Relaxed crystal structures

CsF (Fm-3m), relaxed in r2SCAN0:
{"group": "Fm-3m", "cell": {"a": 5.985}, "sites": [["Cs", "4a", 0, 0, 0], ["F", "4b", 0.5, 0.5, 0.5]]}

CsLiF2 (Ima2), relaxed in r2SCAN0:
{"group": "Ima2", "cell": {"a": 5.769, "b": 8.31, "c": 5.749}, "sites": [["Cs", "4b", 0.25, 0.6282, 0.975], ["Li", "4b", 0.25, 0.1272, -0.014], ["F", "4a", 0, 0, 0.0562], ["F", "4b", 0.25, 0.3103, 0.1739]]}

CsLiF2 (Cmcm), relaxed in r2SCAN:
{"group": "Cmcm", "cell": {"a": 3.609, "b": 12.67, "c": 6.087}, "sites": [["Cs", "4c", 0, 0.3575, 0.25], ["Li", "4c", 0, 0.0835, 0.25], ["F", "4a", 0, 0, 0], ["F", "4c", 0, 0.6555, 0.25]]}

Cs2NaLiF4 (Amm2), relaxed in r2SCAN0:
{"group": "Amm2", "cell": {"a": 6.266, "b": 3.729, "c": 12.883}, "sites": [["Cs", "2b", 0.5, 0, 0.621], ["Cs", "2a", 0, 0, 0.3503], ["Li", "2a", 0, 0, 0.0791], ["Na", "2b", 0.5, 0, 0.8899], ["F", "4c", 0.2328, 0, -0.0067], ["F", "2a", 0, 0, 0.652], ["F", "2b", 0.5, 0, 0.3052]]}

Cs2LiF3 (Cmcm), relaxed in r2SCAN0:
{"group": "Cmcm", "cell": {"a": 13.271, "b": 6.415, "c": 5.975}, "sites": [["Cs", "8g", 0.1484, 0.2485, 0.25], ["Li", "4c", 0, 0.8254, 0.25], ["F", "4a", 0, 0, 0], ["F", "8g", 0.1266, 0.6988, 0.25]]}

Cs2NaLiF4 (C2), relaxed in r2SCAN:
{"group": "C2", "cell": {"a": 6.543, "b": 10.168, "c": 5.12, "beta": 111.26}, "sites": [["Cs", "2a", 0, 0.36, 0], ["Cs", "2b", 0, 0.6599, 0.5], ["Li", "2a", 0, -0.0115, 0], ["Na", "2b", 0, 0.0367, 0.5], ["F", "4c", 0.1951, 0.0985, 0.9107], ["F", "4c", 0.1809, 0.9072, 0.3319]]}

Cs3Li2F5 (Amm2), relaxed in r2SCAN:
{"group": "Amm2", "cell": {"a": 5.902, "b": 9.387, "c": 7.564}, "sites": [["Cs", "4d", 0, 0.2432, 0.12], ["Cs", "2b", 0.5, 0, 0.4773], ["Li", "4c", 0.3046, 0, -0.0606], ["F", "4e", 0.5, 0.1482, -0.1329], ["F", "2a", 0, 0, 0.839], ["F", "4c", 0.2435, 0, 0.1787]]}

Cs3NaLiF5 (Cm), relaxed in r2SCAN0:
{"group": "Cm", "cell": {"a": 11.649, "b": 6.137, "c": 6.031, "beta": 107.88}, "sites": [["Cs", "2a", 0.022, 0, 0.01], ["Cs", "2a", 0.2503, 0, 0.6592], ["Cs", "2a", 0.779, 0, 0.2874], ["Li", "2a", 0.4482, 0, 0.2327], ["Na", "2a", 0.5772, 0, 0.6872], ["F", "2a", 0.5042, 0, -0.0257], ["F", "4b", 0.513, 0.2406, 0.4196], ["F", "2a", 0.283, 0, 0.1701], ["F", "2a", 0.7689, 0, 0.7754]]}

Cs3Li2F5 (Amm2), relaxed in r2SCAN0:
{"group": "Amm2", "cell": {"a": 5.825, "b": 9.808, "c": 7.333}, "sites": [["Cs", "2a", 0, 0, 0], ["Cs", "4e", 0.5, 0.1877, 0.3669], ["Li", "2a", 0, 0, 0.4942], ["Li", "2b", 0.5, 0, 0.7757], ["F", "2b", 0.5, 0, 0.0173], ["F", "4c", 0.2639, 0, 0.6361], ["F", "4d", 0, 0.1533, 0.3464]]}

Cs3NaLiF5 (I4mm), relaxed in r2SCAN0:
{"group": "I4mm", "cell": {"a": 4.172, "c": 22.613}, "sites": [["Cs", "2a", 0, 0, 0.611], ["Cs", "2a", 0, 0, 0.2477], ["Cs", "2a", 0, 0, 0.879], ["Na", "2a", 0, 0, 0.0194], ["Li", "2a", 0, 0, 0.4627], ["F", "4b", 0, 0.5, -0.0125], ["F", "2a", 0, 0, 0.1164], ["F", "2a", 0, 0, 0.7428], ["F", "2a", 0, 0, 0.3816]]}

Cs3NaLiF5 (Cm), relaxed in r2SCAN0:
{"group": "Cm", "cell": {"a": 5.941, "b": 5.927, "c": 11.71, "beta": 105.52}, "sites": [["Cs", "2a", 0.611, 0, 0.222], ["Cs", "2a", 0.256, 0, 0.4952], ["Cs", "2a", 0.894, 0, 0.7586], ["Na", "2a", 0.0172, 0, 0.0404], ["Li", "2a", 0.4995, 0, 0.9248], ["F", "4b", 0.2227, 0.2604, 0.9781], ["F", "2a", 0.1181, 0, 0.2343], ["F", "2a", 0.7523, 0, 0.4879], ["F", "2a", 0.3931, 0, 0.7634]]}
